Relaxed crystal structures

Sm2Au9Al3 (C2/c), relaxed in r2SCAN:
{"group": "C2/c", "cell": {"a": 13.653, "b": 7.859, "c": 10.865, "beta": 114.84}, "sites": [["Sm", "8f", 0.1679, 0.0835, 0.2477], ["Au", "4e", 0, 0.3529, 0.25], ["Au", "8f", 0.0617, 0.0863, 0.9323], ["Au", "8f", 0.1067, 0.4145, 0.0702], ["Au", "8f", 0.111, 0.3052, 0.7445], ["Au", "8f", 0.2263, 0.4199, 0.4369], ["Al", "4c", 0.25, 0.25, 0], ["Al", "8f", 0.0868, 0.2374, 0.498]]}

HfTaAu (P4/nmm), relaxed in r2SCAN:
{"group": "P4/nmm", "origin": 2, "cell": {"a": 3.464, "c": 9.422}, "sites": [["Au", "2c", 0.25, 0.25, 0.0856], ["Hf", "2c", 0.25, 0.25, 0.7612], ["Ta", "2c", 0.25, 0.25, 0.4251]]}

ScHfAu4 (P4/mmm), relaxed in r2SCAN:
{"group": "P4/mmm", "cell": {"a": 3.551, "c": 8.71}, "sites": [["Hf", "1a", 0, 0, 0], ["Sc", "1d", 0.5, 0.5, 0.5], ["Au", "2g", 0, 0, 0.3349], ["Au", "2h", 0.5, 0.5, 0.1653]]}

LuHfAu4 (P4/mmm), relaxed in r2SCAN:
{"group": "P4/mmm", "cell": {"a": 3.593, "c": 8.823}, "sites": [["Hf", "1a", 0, 0, 0], ["Lu", "1d", 0.5, 0.5, 0.5], ["Au", "2g", 0, 0, 0.3293], ["Au", "2h", 0.5, 0.5, 0.1615]]}

ScTiAu4 (P4/mmm), relaxed in r2SCAN:
{"group": "P4/mmm", "cell": {"a": 3.484, "c": 8.674}, "sites": [["Ti", "1a", 0, 0, 0], ["Sc", "1d", 0.5, 0.5, 0.5], ["Au", "2g", 0, 0, 0.3322], ["Au", "2h", 0.5, 0.5, 0.1607]]}

YSc2Au6 (Immm), relaxed in r2SCAN:
{"group": "Immm", "cell": {"a": 10.817, "b": 3.609, "c": 8.842}, "sites": [["Y", "2a", 0, 0, 0], ["Sc", "4e", 0.336, 0, 0], ["Au", "4i", 0, 0, 0.3391], ["Au", "8m", 0.3263, 0, 0.3352]]}

HfZrAu4 (P4/mmm), relaxed in r2SCAN:
{"group": "P4/mmm", "cell": {"a": 3.563, "c": 8.772}, "sites": [["Hf", "1a", 0, 0, 0], ["Zr", "1d", 0.5, 0.5, 0.5], ["Au", "2g", 0, 0, 0.3297], ["Au", "2h", 0.5, 0.5, 0.1653]]}

HfZrAu4 (P4/mmm), no spin, relaxed in r2SCAN:
{"group": "P4/mmm", "cell": {"a": 3.564, "c": 8.76}, "sites": [["Hf", "1a", 0, 0, 0], ["Zr", "1d", 0.5, 0.5, 0.5], ["Au", "2g", 0, 0, 0.3294], ["Au", "2h", 0.5, 0.5, 0.1653]]}

HfZrAu6 (Pmm2), relaxed in revTPSS:
{"group": "Pmm2", "cell": {"a": 6.019, "b": 4.79, "c": 4.902}, "sites": [["Hf", "1a", 0, 0, 0.667], ["Zr", "1d", 0.5, 0.5, 0.343], ["Au", "1b", 0, 0.5, 0.3443], ["Au", "1c", 0.5, 0, 0.6691], ["Au", "2e", 0.2508, 0, 0.1716], ["Au", "2f", 0.2452, 0.5, 0.8392]]}

ScHfAu2 (Fm-3m), relaxed in revTPSS:
{"group": "Fm-3m", "cell": {"a": 6.722}, "sites": [["Hf", "4a", 0, 0, 0], ["Sc", "4b", 0.5, 0.5, 0.5], ["Au", "8c", 0.25, 0.25, 0.25]]}

Sc4PtAu3 (Im-3m), relaxed in revTPSS:
{"group": "Im-3m", "cell": {"a": 6.679}, "sites": [["Pt", "2a", 0, 0, 0], ["Au", "6b", 0, 0.5, 0.5], ["Sc", "8c", 0.25, 0.25, 0.25]]}

Sc3ZrAu4 (Im-3m), relaxed in revTPSS:
{"group": "Im-3m", "cell": {"a": 6.755}, "sites": [["Zr", "2a", 0, 0, 0], ["Sc", "6b", 0, 0.5, 0.5], ["Au", "8c", 0.25, 0.25, 0.25]]}

Sc3ZrAu4 (Im-3m), relaxed in r2SCAN:
{"group": "Im-3m", "cell": {"a": 6.791}, "sites": [["Zr", "2a", 0, 0, 0], ["Sc", "6b", 0, 0.5, 0.5], ["Au", "8c", 0.25, 0.25, 0.25]]}

Sc4ZrAu5 (P4/m), relaxed in r2SCAN:
{"group": "P4/m", "cell": {"a": 7.586, "c": 3.379}, "sites": [["Zr", "1a", 0, 0, 0], ["Sc", "4j", 0.3782, 0.2002, 0], ["Au", "1d", 0.5, 0.5, 0.5], ["Au", "4k", 0.1042, 0.3303, 0.5]]}

Sc4ZrAu5 (R-3m), relaxed in r2SCAN:
{"group": "R-3m", "cell": {"a": 4.78, "c": 29.582}, "sites": [["Zr", "3a", 0, 0, 0], ["Sc", "6c", 0, 0, 0.1986], ["Sc", "6c", 0, 0, 0.4008], ["Au", "6c", 0, 0, 0.0989], ["Au", "6c", 0, 0, 0.2965], ["Au", "3b", 0, 0, 0.5]]}

Sc4ZrAu5 (C2/m), relaxed in revTPSS:
{"group": "C2/m", "cell": {"a": 15.813, "b": 4.76, "c": 5.835, "beta": 119.23}, "sites": [["Zr", "2a", 0, 0, 0], ["Sc", "4i", 0.2002, 0, 0.6023], ["Sc", "4i", 0.4004, 0, 0.1988], ["Au", "2c", 0, 0, 0.5], ["Au", "4i", 0.2016, 0, 0.1047], ["Au", "4i", 0.3971, 0, 0.6926]]}
